Relaxed structures: Fm-3m SrS(100) on R-3c GaBO3(10-11)

5 cells of SrS(100) on 4 of GaBO3(10-11), with [031] along [1-210]; the film is strained by +2.8% and −4.0% in the plane and +0.4% along its normal. The learned potential PET-MAD placed the film on the substrate, for up to three pairs of terminations. DFT then relaxed up to 6 Å on each side of the interface, with the rest of the substrate held and the rest of the film rigid, and the same atoms of each slab alone.

The interface (36 B, 36 Ga, 108 O, 30 S and 30 Sr atoms), relaxed in r2SCAN+rVV10:
240
Lattice="9.1434 0 0 0 9.7914 0 0 0 48" pbc="T T F"
O 2.99 3.424 6.606
O 7.562 3.424 6.606
O 0.84 0.982 7.029
O 5.412 0.982 7.029
Ga 4.534 2.602 7.129
Ga 9.106 2.602 7.129
O 3.332 9.538 7.47
O 7.904 9.538 7.47
O 0.968 4.112 7.636
O 5.54 4.112 7.636
B 0.04 0.026 7.731
B 4.612 0.026 7.731
B 2.361 4.017 7.653
B 6.932 4.017 7.653
O 1.503 6.586 8.503
O 6.074 6.586 8.503
Ga 2.28 0.593 8.736
Ga 6.852 0.593 8.736
O 3.749 1.945 8.736
O 8.321 1.945 8.736
O 3.03 4.423 8.806
O 7.602 4.423 8.806
Ga 0.042 5.532 8.85
Ga 4.614 5.532 8.85
O 0.716 9.318 8.854
O 5.287 9.318 8.854
B 2.199 7 9.575
B 6.771 7 9.575
O 3.595 7.067 9.552
O 8.166 7.067 9.552
O 1.344 2.194 9.681
O 5.916 2.194 9.681
B 4.551 2.178 9.804
B 9.123 2.178 9.804
O 2.991 9.694 10.441
O 7.562 9.694 10.441
O 0.691 4.735 10.475
O 5.262 4.735 10.475
Ga 4.563 8.487 10.554
Ga 9.135 8.487 10.554
Ga 2.292 3.618 10.654
Ga 6.863 3.618 10.654
O 1.575 7.346 10.791
O 6.146 7.346 10.791
O 3.888 2.498 10.949
O 8.459 2.498 10.949
O 0.914 0.218 11.567
B 2.287 0.205 11.598
O 5.486 0.218 11.567
B 6.859 0.205 11.598
B 0.003 5.096 11.616
O 3.2 5.128 11.552
B 4.575 5.096 11.616
O 7.772 5.128 11.552
O 1.597 2.863 12.359
O 6.169 2.863 12.359
O 3.883 7.759 12.359
O 8.455 7.759 12.359
Ga 0 1.694 12.555
Ga 4.572 1.694 12.555
Ga 2.286 6.59 12.555
Ga 6.858 6.59 12.555
O 2.975 0.525 12.75
O 7.546 0.525 12.75
O 0.689 5.42 12.75
O 5.261 5.42 12.75
B 2.286 3.185 13.508
O 3.664 3.185 13.508
B 6.858 3.185 13.508
O 8.235 3.185 13.508
B 0 8.08 13.508
O 1.378 8.08 13.508
B 4.572 8.08 13.508
O 5.949 8.08 13.508
O 0.689 0.949 14.265
O 5.261 0.949 14.265
O 2.975 5.844 14.265
O 7.546 5.844 14.265
Ga 0 4.675 14.461
Ga 4.572 4.675 14.461
Ga 2.286 9.571 14.461
Ga 6.858 9.571 14.461
O 1.597 3.506 14.657
O 6.169 3.506 14.657
O 3.883 8.402 14.657
O 8.455 8.402 14.657
B 0 1.27 15.414
O 3.194 1.27 15.414
B 4.572 1.27 15.414
O 7.766 1.27 15.414
O 0.908 6.166 15.414
B 2.286 6.166 15.414
O 5.48 6.166 15.414
B 6.858 6.166 15.414
O 3.883 3.93 16.171
O 8.455 3.93 16.171
O 1.597 8.826 16.171
O 6.169 8.826 16.171
Ga 2.286 2.761 16.367
Ga 6.858 2.761 16.367
Ga 0 7.657 16.367
Ga 4.572 7.657 16.367
O 0.689 1.592 16.563
O 5.261 1.592 16.563
O 2.975 6.488 16.563
O 7.546 6.488 16.563
B 0 4.252 17.32
O 1.378 4.252 17.32
B 4.572 4.252 17.32
O 5.949 4.252 17.32
B 2.286 9.148 17.32
O 3.664 9.148 17.32
B 6.858 9.148 17.32
O 8.235 9.148 17.32
O 2.975 2.016 18.078
O 7.546 2.016 18.078
O 0.689 6.912 18.078
O 5.261 6.912 18.078
Ga 0 0.847 18.273
Ga 4.572 0.847 18.273
Ga 2.286 5.743 18.273
Ga 6.858 5.743 18.273
O 3.883 4.574 18.469
O 8.455 4.574 18.469
O 1.597 9.469 18.469
O 6.169 9.469 18.469
O 0.899 2.324 19.241
O 5.479 2.318 19.23
B 2.271 2.352 19.192
B 6.851 2.351 19.199
B 0.006 7.24 19.233
B 4.58 7.237 19.232
O 7.775 7.23 19.235
O 3.207 7.224 19.252
O 1.603 4.963 19.924
O 6.17 4.968 19.928
O 3.854 0.104 20.04
O 8.426 0.118 20.026
Ga 0.011 3.841 20.174
Ga 4.577 3.829 20.158
Ga 6.848 8.761 20.234
O 2.96 2.711 20.322
O 7.545 2.716 20.331
Ga 2.284 8.732 20.262
O 0.714 7.55 20.381
O 5.289 7.549 20.378
B 6.842 5.241 21.089
B 2.28 5.267 21.082
B 9.046 0.44 21.243
O 3.659 5.269 21.154
O 8.213 5.263 21.162
O 1.3 0.379 21.27
B 4.481 0.445 21.255
O 5.875 0.39 21.277
Ga 2.296 1.917 21.91
Ga 6.906 1.938 21.945
O 5.261 2.99 21.857
O 3.066 7.895 21.944
O 7.588 7.953 21.854
O 0.664 3.027 21.961
Ga 0.033 6.816 22.11
Ga 4.615 6.825 22.06
O 1.539 5.517 22.184
O 6.061 5.471 22.195
O 3.761 0.842 22.323
O 8.347 0.841 22.325
O 3.187 3.29 23.046
B 4.584 3.3 23.021
B 2.356 7.426 23.05
B 6.966 7.452 22.977
O 7.726 3.384 23.138
B 9.112 3.485 23.081
O 1.101 7.809 23.283
O 5.697 7.706 23.359
O 7.84 6.57 23.658
O 3.154 6.495 23.824
Ga 6.756 4.906 23.933
Ga 2.341 4.728 23.964
O 5.256 3.706 24.116
O 0.571 4.114 24.123
Sr 7.442 8.596 26.022
S 2.851 3.968 26.183
S 6.492 5.54 26.172
Sr 3.775 6.865 26.238
Sr 1.86 0.658 26.304
Sr 5.55 2.621 26.324
S 8.316 1.709 26.358
S 4.662 9.643 26.362
Sr 0.084 4.681 26.486
S 0.987 7.614 26.502
S 1.935 0.829 29.298
Sr 8.297 1.697 29.31
S 5.561 2.767 29.321
Sr 2.835 3.756 29.337
S 3.768 6.648 29.314
S 7.384 8.56 29.275
Sr 4.672 9.586 29.316
S 0.075 4.667 29.395
Sr 6.488 5.676 29.358
Sr 1.003 7.647 29.36
Sr 1.918 0.776 32.342
S 8.319 1.755 32.342
Sr 5.575 2.734 32.342
S 2.832 3.713 32.342
Sr 0.089 4.692 32.342
S 6.49 5.672 32.342
Sr 3.747 6.651 32.342
S 1.004 7.63 32.342
Sr 7.404 8.609 32.342
S 4.661 9.588 32.342
S 1.918 0.776 35.368
Sr 8.319 1.755 35.368
S 5.575 2.734 35.368
Sr 2.832 3.713 35.368
S 0.089 4.692 35.368
Sr 6.49 5.672 35.368
S 3.747 6.651 35.368
Sr 1.004 7.63 35.368
S 7.404 8.609 35.368
Sr 4.661 9.588 35.368
Sr 1.923 0.779 38.394
S 8.323 1.754 38.378
Sr 5.58 2.737 38.394
S 2.837 3.713 38.378
Sr 0.094 4.695 38.394
S 6.494 5.671 38.378
Sr 3.752 6.654 38.394
S 1.008 7.629 38.378
Sr 7.409 8.612 38.394
S 4.665 9.587 38.378
Sr 8.323 1.753 41.341
Sr 2.837 3.711 41.341
Sr 6.495 5.67 41.341
Sr 1.009 7.628 41.341
Sr 4.666 9.586 41.341
S 1.923 0.774 41.39
S 5.58 2.733 41.39
S 0.094 4.691 41.39
S 3.752 6.649 41.39
S 7.409 8.608 41.39

The strained slab of Fm-3m SrS(100) alone (30 S and 30 Sr atoms), relaxed in r2SCAN+rVV10:
60
Lattice="9.1434 0 0 0 9.7914 0 0 0 28.8" pbc="T T F"
Sr 1.945 0.76 6.914
S 8.345 1.738 6.863
Sr 5.602 2.716 6.912
S 2.859 3.698 6.865
Sr 0.115 4.675 6.915
S 6.516 5.654 6.863
Sr 3.773 6.632 6.914
S 1.03 7.612 6.867
Sr 7.429 8.59 6.914
S 4.687 9.572 6.864
S 1.942 0.761 9.88
Sr 8.342 1.737 9.861
S 5.599 2.719 9.879
Sr 2.856 3.696 9.862
S 0.112 4.677 9.88
Sr 6.514 5.655 9.862
S 3.771 6.636 9.879
Sr 1.028 7.612 9.859
S 7.427 8.593 9.879
Sr 4.685 9.572 9.861
Sr 1.941 0.76 12.889
S 8.341 1.739 12.889
Sr 5.598 2.718 12.889
S 2.855 3.698 12.889
Sr 0.112 4.677 12.889
S 6.513 5.656 12.889
Sr 3.769 6.635 12.889
S 1.026 7.614 12.889
Sr 7.427 8.593 12.889
S 4.684 9.572 12.889
S 1.941 0.76 15.915
Sr 8.341 1.739 15.915
S 5.598 2.718 15.915
Sr 2.855 3.698 15.915
S 0.112 4.677 15.915
Sr 6.513 5.656 15.915
S 3.769 6.635 15.915
Sr 1.026 7.614 15.915
S 7.427 8.593 15.915
Sr 4.684 9.572 15.915
Sr 1.946 0.763 18.941
S 8.346 1.738 18.925
Sr 5.603 2.721 18.941
S 2.86 3.697 18.925
Sr 0.117 4.679 18.941
S 6.517 5.655 18.925
Sr 3.774 6.638 18.941
S 1.031 7.613 18.925
Sr 7.432 8.596 18.941
S 4.688 9.572 18.925
S 1.946 0.759 21.937
Sr 8.346 1.737 21.889
S 5.603 2.717 21.937
Sr 2.86 3.695 21.889
S 0.117 4.675 21.937
Sr 6.517 5.654 21.889
S 3.775 6.633 21.937
Sr 1.031 7.612 21.889
S 7.432 8.592 21.937
Sr 4.689 9.57 21.889
